Relaxed surfaces of Sr5Bi3O (I4/mcm)

Miller indices refer to the conventional cell with roughly a = 8.9 Å, c = 15.5 Å. A slab's termination, or an adsorbate's site, needn't be the most stable one. Unless it was free, the lattice is the bulk crystal's, which may come from another functional.

A (213) slab (48 Bi, 16 O and 80 Sr atoms), relaxed in r2SCAN+rVV10 with the first 64 atoms held:
144
Lattice="9.8695 0 0 -1.9848 38.655 0 0 0 27.1008" pbc="T T F"
O 6.92 0.602 11.6
Bi 8.891 10.265 11.6
O 0.992 19.929 11.6
Bi 2.964 29.593 11.6
Sr 5.772 5.094 11.794
Sr -0.155 24.421 11.794
Bi 3.956 11.544 11.93
Bi 7.898 30.871 11.93
Sr 2.14 17.914 12.046
Sr 6.082 37.241 12.046
Sr 4.61 0.479 12.075
Sr 8.552 19.807 12.075
Bi 2.819 6.897 12.17
Bi 6.762 26.225 12.17
Sr 0.977 13.299 12.326
Sr 4.919 32.627 12.326
Sr 1.985 3.621 12.38
Sr 6.935 13.271 12.434
Sr 5.927 22.949 12.38
Sr 1.008 32.599 12.434
Bi 1.15 0.346 12.591
Bi 5.093 19.673 12.591
Sr 9.23 6.764 12.686
Sr 5.772 8.657 12.715
Sr 3.302 26.091 12.686
Sr -0.155 27.984 12.715
Bi 3.956 15.027 12.83
Bi 7.898 34.354 12.83
Sr 8.067 2.149 12.966
Sr 2.14 21.477 12.966
O 6.92 6.641 13.16
Bi 8.891 16.305 13.16
O 0.992 25.969 13.16
Bi 2.964 35.632 13.16
Sr 1.985 9.661 13.94
Sr 5.927 28.988 13.94
Bi 4.948 3.017 14.72
O 6.92 12.681 14.72
Bi -0.979 22.344 14.72
O 0.992 32.008 14.72
Sr 5.772 17.173 14.915
Sr -0.155 36.5 14.915
Bi 0.014 4.295 15.051
Bi 3.956 23.623 15.051
Sr 8.067 10.665 15.166
Sr 4.61 12.558 15.195
Sr 2.14 29.993 15.166
Sr -1.318 31.886 15.195
Bi 2.819 18.976 15.29
Bi 6.762 38.304 15.29
Sr 6.904 6.051 15.447
Sr 0.977 25.378 15.447
Sr 1.985 15.7 15.501
Sr 5.927 35.028 15.501
Sr 2.993 6.023 15.554
Sr 6.935 25.35 15.554
Bi 1.15 12.425 15.711
Bi 5.093 31.752 15.711
Sr 1.83 1.408 15.835
Sr -0.64 18.843 15.806
Sr 5.772 20.736 15.835
Sr 3.302 38.17 15.806
Bi 0.014 7.778 15.95
Bi 3.956 27.106 15.95
Sr 6.274 4.712 7.897
Sr 0.347 24.04 7.897
Bi 7.857 19.178 8.634
Bi 1.93 38.505 8.634
O 1.048 7.763 8.708
O 4.99 27.09 8.708
Bi 2.968 17.592 8.791
Bi 6.91 36.919 8.791
Sr 2.167 5.795 8.943
Bi 5.336 7.652 8.873
Sr -0.244 12.401 8.922
Bi 6.882 14.081 8.936
Sr 6.109 25.122 8.943
Bi -0.591 26.98 8.873
Sr 3.698 31.728 8.922
Bi 0.955 33.408 8.936
Sr 8.713 7.684 9.071
Sr 2.786 27.012 9.071
Sr 6.982 0.956 9.33
Sr 0.935 1.107 9.277
Sr 1.054 20.284 9.33
Sr 4.878 20.435 9.277
Sr 6.066 10.892 9.423
Sr 0.139 30.219 9.423
Bi 3.987 2.857 9.495
Bi 7.93 22.184 9.495
Sr 3.376 14.372 9.57
Sr -0.14 16.058 9.596
Sr 7.319 33.7 9.57
Sr 3.802 35.386 9.596
Sr 2.322 9.201 9.931
O 1.03 13.95 9.942
Sr 6.264 28.528 9.931
O 4.972 33.278 9.942
Bi 8.896 4.186 9.968
Bi 2.969 23.513 9.968
Sr 5.952 16.951 10.657
Sr 0.025 36.278 10.657
Sr 8.031 14.24 16.209
Sr 2.104 33.567 16.209
Bi 4.97 9.063 16.302
O 6.934 18.696 16.253
Bi -0.957 28.39 16.302
O 1.007 38.023 16.253
Sr 7.947 2.357 17.269
Sr 2.02 21.684 17.269
Bi 4.86 15.206 17.645
Bi -1.068 34.533 17.645
O 2.98 5.34 17.934
O 6.922 24.667 17.934
Sr 2.052 10.184 17.955
Sr 5.994 29.512 17.955
Sr 4.145 3.202 18.319
Sr 0.639 4.917 18.32
Bi 0.026 16.505 18.283
Sr 8.088 22.53 18.319
Sr 4.582 24.245 18.32
Bi 3.968 35.833 18.283
Sr 7.822 8.467 18.422
Sr 1.895 27.794 18.422
Bi 8.849 11.661 18.506
Sr 6.916 18.163 18.54
Bi 2.922 30.988 18.506
Sr 0.989 37.491 18.54
Sr 3.057 18.149 18.598
Sr 6.999 37.477 18.598
Bi 7.018 5.248 18.928
Sr 1.898 13.666 18.926
Bi 1.091 24.576 18.928
Sr 5.84 32.993 18.926
Sr 4.276 6.872 18.953
Sr 5.422 12.168 19.03
Sr 8.219 26.199 18.953
Sr -0.505 31.496 19.03
Bi 6.022 0.179 19.129
Bi 1.063 1.688 19.067
O 3.21 11.773 19.119
Bi 0.095 19.507 19.129
Bi 5.006 21.016 19.067
O 7.152 31.101 19.119

A (100) slab (24 Bi, 8 O and 40 Sr atoms), relaxed in RPBE with the first 24 atoms held:
72
Lattice="15.7037 0 0 0 18.0857 0 0 0 22.6564" pbc="T T F"
Bi 0 5.4 10.315
Bi 0 14.443 10.315
Sr 2.46 2.837 10.382
Bi 7.852 2.779 10.438
Sr 13.244 2.837 10.382
Sr 5.492 5.469 10.386
Sr 10.212 5.469 10.386
Bi 7.852 11.822 10.438
Sr 2.46 11.88 10.382
Sr 13.244 11.88 10.382
Sr 5.492 14.512 10.386
Sr 10.212 14.512 10.386
Bi 0 0.934 12.219
Bi 0 9.977 12.219
Sr 5.392 0.876 12.274
Sr 10.312 0.876 12.274
Sr 2.36 7.287 12.27
Sr 13.344 7.287 12.27
Bi 7.852 7.356 12.341
Sr 5.392 9.919 12.274
Sr 10.312 9.919 12.274
Sr 2.36 16.33 12.27
Sr 13.344 16.33 12.27
Bi 7.852 16.398 12.341
Bi 7.852 5.406 7.553
Bi 7.852 14.448 7.553
Bi 0 3.478 7.768
Bi 0 12.52 7.768
Sr 5.482 2.798 7.915
Sr 10.222 2.798 7.915
Sr 2.623 5.761 7.924
Sr 13.081 5.761 7.924
Sr 5.482 11.841 7.915
Sr 10.222 11.841 7.915
Sr 2.623 14.804 7.924
Sr 13.081 14.804 7.924
O 3.973 4.201 8.994
O 11.731 4.201 8.994
Sr 7.852 8.476 8.989
Sr 0 9.024 9.017
O 3.973 13.244 8.994
O 11.731 13.244 8.994
Sr 7.852 17.519 8.989
Sr 0 18.067 9.017
Bi 3.908 8.742 9.207
Bi 11.796 8.742 9.207
Bi 3.908 17.785 9.207
Bi 11.796 17.785 9.207
Bi 3.944 4.014 13.45
Bi 11.76 4.014 13.45
Bi 3.944 13.057 13.45
Bi 11.76 13.057 13.45
Sr 7.852 3.732 13.64
Sr 7.852 12.775 13.64
Sr 0 4.28 13.668
O 3.879 8.555 13.663
O 11.825 8.555 13.663
Sr 0 13.323 13.668
O 3.879 17.597 13.663
O 11.825 17.597 13.663
Sr 2.37 0.915 14.742
Sr 13.334 0.915 14.742
Sr 5.229 6.995 14.733
Sr 10.475 6.995 14.733
Sr 2.37 9.958 14.742
Sr 13.334 9.958 14.742
Sr 5.229 16.038 14.733
Sr 10.475 16.038 14.733
Bi 7.852 0.236 14.888
Bi 7.852 9.278 14.888
Bi 0 7.35 15.103
Bi 0 16.393 15.103

A (100) slab with H added as an adsorbate (24 Bi, 1 H, 8 O and 40 Sr atoms, net moment 1 μB), relaxed in RPBE with the first 36 atoms held:
73
Lattice="15.7037 0 0 0 18.0857 0 0 0 22.6564" pbc="T T F"
Bi 7.852 5.406 6.303
Bi 7.852 14.448 6.303
Bi 0 3.478 6.518
Bi 0 12.52 6.518
Sr 5.482 2.798 6.665
Sr 10.222 2.798 6.665
Sr 2.623 5.761 6.674
Sr 13.081 5.761 6.674
Sr 5.482 11.841 6.665
Sr 10.222 11.841 6.665
Sr 2.623 14.804 6.674
Sr 13.081 14.804 6.674
O 3.973 4.201 7.744
O 11.731 4.201 7.744
Sr 7.852 8.476 7.739
O 3.973 13.244 7.744
O 11.731 13.244 7.744
Sr 7.852 17.519 7.739
Sr 0 9.024 7.767
Sr 0 18.067 7.767
Bi 3.908 8.742 7.957
Bi 11.796 8.742 7.957
Bi 3.908 17.785 7.957
Bi 11.796 17.785 7.957
Sr 2.46 2.837 9.132
Sr 13.244 2.837 9.132
Bi 0 5.4 9.065
Sr 5.492 5.469 9.136
Sr 10.212 5.469 9.136
Sr 2.46 11.88 9.132
Sr 13.244 11.88 9.132
Bi 0 14.443 9.065
Sr 5.492 14.512 9.136
Sr 10.212 14.512 9.136
Bi 7.852 2.779 9.188
Bi 7.852 11.822 9.188
Bi -0.001 1.161 10.79
Sr 2.321 7.337 10.965
Sr 13.381 7.339 10.963
Sr 5.51 9.806 11.003
Sr 10.193 9.807 11.003
Bi 0 10.095 11.045
Sr 2.198 16.483 11.004
Sr 13.502 16.482 11.004
Sr 5.387 0.793 11.112
Sr 10.313 0.794 11.11
Bi 7.851 7.101 11.244
Bi 7.85 16.157 11.262
Bi 3.948 4.007 12.166
Bi 11.754 4.007 12.166
Bi 3.985 13.002 12.173
Bi 11.716 13.003 12.172
Sr 7.851 3.649 12.429
O 3.901 8.525 12.365
O 11.802 8.527 12.364
Sr 7.849 12.743 12.438
O 3.757 17.64 12.432
O 11.94 17.641 12.431
Sr 0.002 13.338 12.462
Sr 15.701 4.248 12.588
Sr 2.551 10.068 13.449
Sr 13.151 10.07 13.447
Sr 2.098 1.005 13.519
Sr 13.6 1.006 13.517
Sr 5.156 6.914 13.49
Sr 10.548 6.915 13.489
Sr 4.998 16.028 13.536
Sr 10.701 16.028 13.535
Bi 7.849 0.048 13.718
Bi -0.001 7.659 13.7
Bi 7.851 9.124 13.697
Bi 15.7 16.282 13.864
H -0.001 2.429 14.16

A (100) slab with H added as an adsorbate (24 Bi, 1 H, 8 O and 40 Sr atoms, net moment 0.1 μB), relaxed in RPBE with the first 36 atoms held:
73
Lattice="15.7037 0 0 0 18.0857 0 0 0 22.6564" pbc="T T F"
Bi 7.852 5.406 6.303
Bi 7.852 14.448 6.303
Bi 0 3.478 6.518
Bi 0 12.52 6.518
Sr 5.482 2.798 6.665
Sr 10.222 2.798 6.665
Sr 2.623 5.761 6.674
Sr 13.081 5.761 6.674
Sr 5.482 11.841 6.665
Sr 10.222 11.841 6.665
Sr 2.623 14.804 6.674
Sr 13.081 14.804 6.674
O 3.973 4.201 7.744
O 11.731 4.201 7.744
Sr 7.852 8.476 7.739
O 3.973 13.244 7.744
O 11.731 13.244 7.744
Sr 7.852 17.519 7.739
Sr 0 9.024 7.767
Sr 0 18.067 7.767
Bi 3.908 8.742 7.957
Bi 11.796 8.742 7.957
Bi 3.908 17.785 7.957
Bi 11.796 17.785 7.957
Sr 2.46 2.837 9.132
Sr 13.244 2.837 9.132
Bi 0 5.4 9.065
Sr 5.492 5.469 9.136
Sr 10.212 5.469 9.136
Sr 2.46 11.88 9.132
Sr 13.244 11.88 9.132
Bi 0 14.443 9.065
Sr 5.492 14.512 9.136
Sr 10.212 14.512 9.136
Bi 7.852 2.779 9.188
Bi 7.852 11.822 9.188
Sr 13.466 7.433 10.948
Bi 0.003 10.243 10.912
Sr 2.347 16.452 10.904
Sr 13.341 16.454 10.946
Sr 10.204 0.744 11.006
Sr 5.532 0.775 10.981
Sr 2.227 7.336 11.025
Sr 10.247 9.813 11.034
Bi 15.689 1.076 11.106
Sr 5.452 9.824 11.069
Bi 7.842 16.136 11.239
Bi 7.86 7.109 11.254
Bi 4.03 3.997 12.143
Bi 11.72 3.969 12.175
Bi 3.882 13.026 12.213
Bi 11.786 13.05 12.229
O 3.909 17.613 12.331
O 11.782 17.584 12.291
Sr 7.865 3.665 12.435
O 3.831 8.533 12.402
O 11.868 8.56 12.364
Sr 7.987 12.739 12.433
Sr 0.015 13.413 12.369
Sr 15.416 4.317 12.532
Sr 2.586 1.097 13.41
Sr 5.117 6.942 13.512
Sr 10.645 6.942 13.504
Sr 2.323 9.969 13.464
Sr 13.343 10.007 13.455
Sr 5.136 15.985 13.457
Bi 0.057 16.744 13.543
Bi 7.811 0.099 13.652
Bi 7.872 9.116 13.702
Sr 12.963 0.86 13.787
Sr 10.671 16.145 13.788
Bi 15.666 7.344 13.89
H 11.809 17.564 15.307

A (100) slab with H added as an adsorbate (24 Bi, 1 H, 8 O and 40 Sr atoms), relaxed in RPBE with the first 36 atoms held:
73
Lattice="15.7037 0 0 0 18.0857 0 0 0 22.6564" pbc="T T F"
Bi 7.852 5.406 6.303
Bi 7.852 14.448 6.303
Bi 0 3.478 6.518
Bi 0 12.52 6.518
Sr 5.482 2.798 6.665
Sr 10.222 2.798 6.665
Sr 2.623 5.761 6.674
Sr 13.081 5.761 6.674
Sr 5.482 11.841 6.665
Sr 10.222 11.841 6.665
Sr 2.623 14.804 6.674
Sr 13.081 14.804 6.674
O 3.973 4.201 7.744
O 11.731 4.201 7.744
Sr 7.852 8.476 7.739
O 3.973 13.244 7.744
O 11.731 13.244 7.744
Sr 7.852 17.519 7.739
Sr 0 9.024 7.767
Sr 0 18.067 7.767
Bi 3.908 8.742 7.957
Bi 11.796 8.742 7.957
Bi 3.908 17.785 7.957
Bi 11.796 17.785 7.957
Sr 2.46 2.837 9.132
Sr 13.244 2.837 9.132
Bi 0 5.4 9.065
Sr 5.492 5.469 9.136
Sr 10.212 5.469 9.136
Sr 2.46 11.88 9.132
Sr 13.244 11.88 9.132
Bi 0 14.443 9.065
Sr 5.492 14.512 9.136
Sr 10.212 14.512 9.136
Bi 7.852 2.779 9.188
Bi 7.852 11.822 9.188
Bi 0.001 10.246 10.903
Sr 2.309 16.446 10.919
Sr 13.394 16.446 10.918
Sr 5.521 0.765 11.003
Sr 10.18 0.764 11.001
Bi 15.7 1.127 11.032
Sr 2.226 7.407 10.972
Sr 13.477 7.406 10.973
Sr 5.464 9.804 11.044
Sr 10.238 9.806 11.044
Bi 7.852 7.087 11.261
Bi 7.851 16.123 11.253
Bi 3.973 3.969 12.17
Bi 11.725 3.97 12.17
Bi 3.911 13.024 12.202
Bi 11.794 13.027 12.201
Sr 7.854 3.672 12.437
O 3.834 8.54 12.382
O 11.868 8.543 12.381
Sr 7.847 12.681 12.439
Sr 0.001 13.388 12.443
O 3.886 17.589 12.363
O 11.816 17.591 12.361
Sr 0.007 4.346 12.517
Sr 2.538 1.053 13.435
Sr 13.164 1.058 13.431
Sr 5.079 6.93 13.512
Sr 10.625 6.934 13.513
Sr 2.345 9.982 13.464
Sr 13.358 9.983 13.463
Sr 5.134 15.961 13.483
Sr 10.567 15.963 13.481
Bi 7.851 0.059 13.708
Bi 7.851 9.086 13.716
Bi 0.006 16.555 13.711
Bi 15.701 7.368 13.906
H 0.022 14.882 14.665

A (100) slab with H added as an adsorbate (24 Bi, 1 H, 8 O and 40 Sr atoms, net moment 0.1 μB), relaxed in RPBE with the first 36 atoms held:
73
Lattice="15.7037 0 0 0 18.0857 0 0 0 22.6564" pbc="T T F"
Bi 7.852 5.406 6.303
Bi 7.852 14.448 6.303
Bi 0 3.478 6.518
Bi 0 12.52 6.518
Sr 5.482 2.798 6.665
Sr 10.222 2.798 6.665
Sr 2.623 5.761 6.674
Sr 13.081 5.761 6.674
Sr 5.482 11.841 6.665
Sr 10.222 11.841 6.665
Sr 2.623 14.804 6.674
Sr 13.081 14.804 6.674
O 3.973 4.201 7.744
O 11.731 4.201 7.744
Sr 7.852 8.476 7.739
O 3.973 13.244 7.744
O 11.731 13.244 7.744
Sr 7.852 17.519 7.739
Sr 0 9.024 7.767
Sr 0 18.067 7.767
Bi 3.908 8.742 7.957
Bi 11.796 8.742 7.957
Bi 3.908 17.785 7.957
Bi 11.796 17.785 7.957
Sr 2.46 2.837 9.132
Sr 13.244 2.837 9.132
Bi 0 5.4 9.065
Sr 5.492 5.469 9.136
Sr 10.212 5.469 9.136
Sr 2.46 11.88 9.132
Sr 13.244 11.88 9.132
Bi 0 14.443 9.065
Sr 5.492 14.512 9.136
Sr 10.212 14.512 9.136
Bi 7.852 2.779 9.188
Bi 7.852 11.822 9.188
Bi 0.005 10.197 10.891
Sr 5.495 0.765 11.005
Sr 10.217 0.766 11.026
Bi 0 1.146 10.982
Sr 2.228 7.37 10.989
Sr 13.467 7.415 10.955
Sr 5.457 9.792 11.041
Sr 13.436 16.427 10.962
Sr 2.233 16.464 10.98
Sr 10.235 9.812 11.051
Bi 7.842 16.128 11.248
Bi 7.857 7.089 11.261
Bi 3.993 3.974 12.166
Bi 11.75 3.951 12.186
Bi 3.893 13.035 12.21
Bi 11.821 13.041 12.219
Sr 7.845 3.663 12.431
O 3.837 8.526 12.39
O 11.865 8.544 12.38
Sr 7.817 12.682 12.439
Sr 0.038 13.263 12.367
O 3.833 17.607 12.385
O 11.844 17.569 12.393
Sr 15.589 4.35 12.506
Sr 2.477 1.115 13.408
Sr 13.269 0.986 13.453
Sr 5.097 6.924 13.518
Sr 10.63 6.923 13.508
Sr 2.346 9.955 13.482
Sr 13.355 9.972 13.478
Sr 5.119 15.986 13.488
Sr 10.54 15.965 13.485
Bi 7.836 0.068 13.695
Bi 7.855 9.086 13.716
H 1.372 16.931 13.808
Bi 15.692 7.365 13.906
Bi 15.4 16.176 14.174

A (100) slab (24 Bi, 8 O and 40 Sr atoms), relaxed in RPBE with the first 36 atoms held:
72
Lattice="15.7037 0 0 0 18.0857 0 0 0 22.6564" pbc="T T F"
Bi 7.852 5.406 6.303
Bi 7.852 14.448 6.303
Bi 0 3.478 6.518
Bi 0 12.52 6.518
Sr 5.482 2.798 6.665
Sr 10.222 2.798 6.665
Sr 2.623 5.761 6.674
Sr 13.081 5.761 6.674
Sr 5.482 11.841 6.665
Sr 10.222 11.841 6.665
Sr 2.623 14.804 6.674
Sr 13.081 14.804 6.674
O 3.973 4.201 7.744
O 11.731 4.201 7.744
Sr 7.852 8.476 7.739
O 3.973 13.244 7.744
O 11.731 13.244 7.744
Sr 7.852 17.519 7.739
Sr 0 9.024 7.767
Sr 0 18.067 7.767
Bi 3.908 8.742 7.957
Bi 11.796 8.742 7.957
Bi 3.908 17.785 7.957
Bi 11.796 17.785 7.957
Sr 2.46 2.837 9.132
Sr 13.244 2.837 9.132
Bi 0 5.4 9.065
Sr 5.492 5.469 9.136
Sr 10.212 5.469 9.136
Sr 2.46 11.88 9.132
Sr 13.244 11.88 9.132
Bi 0 14.443 9.065
Sr 5.492 14.512 9.136
Sr 10.212 14.512 9.136
Bi 7.852 2.779 9.188
Bi 7.852 11.822 9.188
Bi 0 1.182 10.917
Bi 0 10.225 10.916
Sr 5.465 0.747 11.044
Sr 10.239 0.748 11.044
Sr 2.229 7.387 10.97
Sr 13.475 7.387 10.97
Sr 5.466 9.79 11.044
Sr 10.239 9.79 11.044
Sr 2.231 16.428 10.969
Sr 13.473 16.429 10.968
Bi 7.852 7.071 11.257
Bi 7.852 16.116 11.257
Bi 3.953 3.937 12.195
Bi 11.75 3.937 12.195
Bi 3.957 12.979 12.194
Bi 11.748 12.979 12.194
Sr 7.852 3.641 12.442
O 3.838 8.524 12.378
O 11.867 8.524 12.378
Sr 7.852 12.683 12.441
O 3.843 17.564 12.377
O 11.86 17.564 12.377
Sr 0.001 4.337 12.477
Sr -0.001 13.379 12.478
Sr 2.367 0.93 13.459
Sr 13.337 0.93 13.459
Sr 5.075 6.902 13.505
Sr 10.63 6.902 13.505
Sr 2.367 9.973 13.46
Sr 13.338 9.973 13.46
Sr 5.078 15.945 13.505
Sr 10.626 15.945 13.505
Bi 7.852 0.022 13.709
Bi 7.852 9.063 13.712
Bi 0 7.373 13.891
Bi 0 16.415 13.889

A (100) slab with N added as an adsorbate (24 Bi, 1 N, 8 O and 40 Sr atoms, net moment 0.3 μB), relaxed in RPBE with the first 36 atoms held:
73
Lattice="15.7037 0 0 0 18.0857 0 0 0 22.6564" pbc="T T F"
Bi 7.852 5.406 6.303
Bi 7.852 14.448 6.303
Bi 0 3.478 6.518
Bi 0 12.52 6.518
Sr 5.482 2.798 6.665
Sr 10.222 2.798 6.665
Sr 2.623 5.761 6.674
Sr 13.081 5.761 6.674
Sr 5.482 11.841 6.665
Sr 10.222 11.841 6.665
Sr 2.623 14.804 6.674
Sr 13.081 14.804 6.674
O 3.973 4.201 7.744
O 11.731 4.201 7.744
Sr 7.852 8.476 7.739
O 3.973 13.244 7.744
O 11.731 13.244 7.744
Sr 7.852 17.519 7.739
Sr 0 9.024 7.767
Sr 0 18.067 7.767
Bi 3.908 8.742 7.957
Bi 11.796 8.742 7.957
Bi 3.908 17.785 7.957
Bi 11.796 17.785 7.957
Sr 2.46 2.837 9.132
Sr 13.244 2.837 9.132
Bi 0 5.4 9.065
Sr 5.492 5.469 9.136
Sr 10.212 5.469 9.136
Sr 2.46 11.88 9.132
Sr 13.244 11.88 9.132
Bi 0 14.443 9.065
Sr 5.492 14.512 9.136
Sr 10.212 14.512 9.136
Bi 7.852 2.779 9.188
Bi 7.852 11.822 9.188
Sr 5.51 0.709 10.935
Sr 10.191 0.703 10.932
Sr 13.453 7.434 10.946
Bi 0.003 10.187 10.88
Sr 2.24 7.393 10.978
Sr 5.462 9.804 11.038
Sr 10.232 9.821 11.04
Bi 7.848 16.133 11.24
Sr 2.115 16.394 11.173
Sr 13.585 16.382 11.175
Bi 15.7 1.279 11.304
Bi 7.857 7.11 11.253
Bi 4.05 4.052 12.105
Bi 11.687 4.056 12.116
Bi 11.744 13.004 12.245
Bi 3.963 13.001 12.251
Sr 7.843 3.672 12.419
O 3.839 8.541 12.382
O 11.862 8.56 12.372
Sr 0.009 13.351 12.376
N 0 15.667 12.36
O 3.93 17.605 12.418
O 11.764 17.591 12.415
Sr 7.836 12.667 12.453
Sr 15.601 4.454 12.586
Sr 2.821 1.235 13.475
Sr 12.865 1.208 13.488
Sr 5.108 6.957 13.519
Sr 10.612 6.967 13.516
Sr 2.353 9.984 13.459
Sr 13.348 9.996 13.458
Sr 5.192 15.97 13.484
Sr 10.5 15.956 13.48
Bi 7.852 0.116 13.686
Bi 7.854 9.103 13.714
Bi -0.001 17.26 13.853
Bi 15.692 7.425 13.989

A (100) slab with N added as an adsorbate (24 Bi, 1 N, 8 O and 40 Sr atoms), relaxed in RPBE with the first 36 atoms held:
73
Lattice="15.7037 0 0 0 18.0857 0 0 0 22.6564" pbc="T T F"
Bi 7.852 5.406 6.303
Bi 7.852 14.448 6.303
Bi 0 3.478 6.518
Bi 0 12.52 6.518
Sr 5.482 2.798 6.665
Sr 10.222 2.798 6.665
Sr 2.623 5.761 6.674
Sr 13.081 5.761 6.674
Sr 5.482 11.841 6.665
Sr 10.222 11.841 6.665
Sr 2.623 14.804 6.674
Sr 13.081 14.804 6.674
O 3.973 4.201 7.744
O 11.731 4.201 7.744
Sr 7.852 8.476 7.739
O 3.973 13.244 7.744
O 11.731 13.244 7.744
Sr 7.852 17.519 7.739
Sr 0 9.024 7.767
Sr 0 18.067 7.767
Bi 3.908 8.742 7.957
Bi 11.796 8.742 7.957
Bi 3.908 17.785 7.957
Bi 11.796 17.785 7.957
Sr 2.46 2.837 9.132
Sr 13.244 2.837 9.132
Bi 0 5.4 9.065
Sr 5.492 5.469 9.136
Sr 10.212 5.469 9.136
Sr 2.46 11.88 9.132
Sr 13.244 11.88 9.132
Bi 0 14.443 9.065
Sr 5.492 14.512 9.136
Sr 10.212 14.512 9.136
Bi 7.852 2.779 9.188
Bi 7.852 11.822 9.188
Bi 15.7 1.085 10.886
Bi 0.001 10.211 10.932
Sr 5.508 0.769 11.011
Sr 10.201 0.767 11.013
Sr 2.231 7.308 11.015
Sr 13.472 7.31 11.015
Sr 5.443 9.788 11.043
Sr 10.26 9.794 11.047
Sr 2.309 16.479 10.99
Sr 13.395 16.469 10.992
Bi 7.852 7.103 11.261
Bi 7.853 16.122 11.27
Bi 3.994 4.003 12.134
Bi 11.709 4.003 12.132
Bi 3.83 13.055 12.247
Bi 11.881 13.057 12.248
Sr 0.006 13.352 12.33
Sr 7.859 3.665 12.428
O 3.836 8.519 12.393
O 11.869 8.522 12.394
Sr 7.839 12.687 12.446
O 3.891 17.604 12.373
O 11.816 17.601 12.375
Sr 0.004 4.016 12.662
N 0.011 1.35 13.23
Sr 2.554 1.159 13.519
Sr 13.166 1.156 13.505
Sr 5.105 6.93 13.525
Sr 10.599 6.931 13.525
Sr 2.335 9.945 13.473
Sr 13.37 9.947 13.473
Sr 5.127 16.005 13.516
Sr 10.577 16.006 13.519
Bi 7.851 0.078 13.717
Bi 7.851 9.112 13.712
Bi 0.001 7.268 13.841
Bi 0.006 17.108 13.992

A (100) slab with N added as an adsorbate (24 Bi, 1 N, 8 O and 40 Sr atoms, net moment 1 μB), relaxed in RPBE with the first 36 atoms held:
73
Lattice="15.7037 0 0 0 18.0857 0 0 0 22.6564" pbc="T T F"
Bi 7.852 5.406 6.303
Bi 7.852 14.448 6.303
Bi 0 3.478 6.518
Bi 0 12.52 6.518
Sr 5.482 2.798 6.665
Sr 10.222 2.798 6.665
Sr 2.623 5.761 6.674
Sr 13.081 5.761 6.674
Sr 5.482 11.841 6.665
Sr 10.222 11.841 6.665
Sr 2.623 14.804 6.674
Sr 13.081 14.804 6.674
O 3.973 4.201 7.744
O 11.731 4.201 7.744
Sr 7.852 8.476 7.739
O 3.973 13.244 7.744
O 11.731 13.244 7.744
Sr 7.852 17.519 7.739
Sr 0 9.024 7.767
Sr 0 18.067 7.767
Bi 3.908 8.742 7.957
Bi 11.796 8.742 7.957
Bi 3.908 17.785 7.957
Bi 11.796 17.785 7.957
Sr 2.46 2.837 9.132
Sr 13.244 2.837 9.132
Bi 0 5.4 9.065
Sr 5.492 5.469 9.136
Sr 10.212 5.469 9.136
Sr 2.46 11.88 9.132
Sr 13.244 11.88 9.132
Bi 0 14.443 9.065
Sr 5.492 14.512 9.136
Sr 10.212 14.512 9.136
Bi 7.852 2.779 9.188
Bi 7.852 11.822 9.188
Bi 0 1.133 10.876
Sr 2.342 7.361 10.97
Sr 13.361 7.361 10.97
Sr 5.519 9.82 10.992
Sr 10.185 9.82 10.992
Sr 5.381 0.786 11.116
Sr 10.323 0.786 11.116
Bi 0 10.075 11.068
Sr 2.24 16.394 11.066
Sr 13.463 16.394 11.066
Bi 7.852 7.127 11.231
Bi 7.852 16.165 11.257
Bi 3.997 4.032 12.144
Bi 11.708 4.032 12.144
Bi 4.011 13.013 12.154
Bi 11.694 13.013 12.154
Sr 7.852 3.667 12.415
O 3.916 8.549 12.364
O 11.788 8.548 12.364
Sr 7.852 12.744 12.436
O 3.81 17.577 12.411
O 11.893 17.577 12.411
Sr -0.001 4.305 12.484
Sr 15.701 13.284 12.461
N 0 2.008 12.989
Sr 5.177 6.93 13.478
Sr 10.527 6.93 13.478
Sr 2.604 10.109 13.466
Sr 13.1 10.108 13.467
Sr 2.116 0.988 13.554
Sr 13.588 0.987 13.554
Sr 5.05 16.018 13.554
Sr 10.654 16.018 13.554
Bi 7.852 0.073 13.711
Bi 0 7.805 13.694
Bi 7.852 9.155 13.691
Bi 0 16.194 13.879
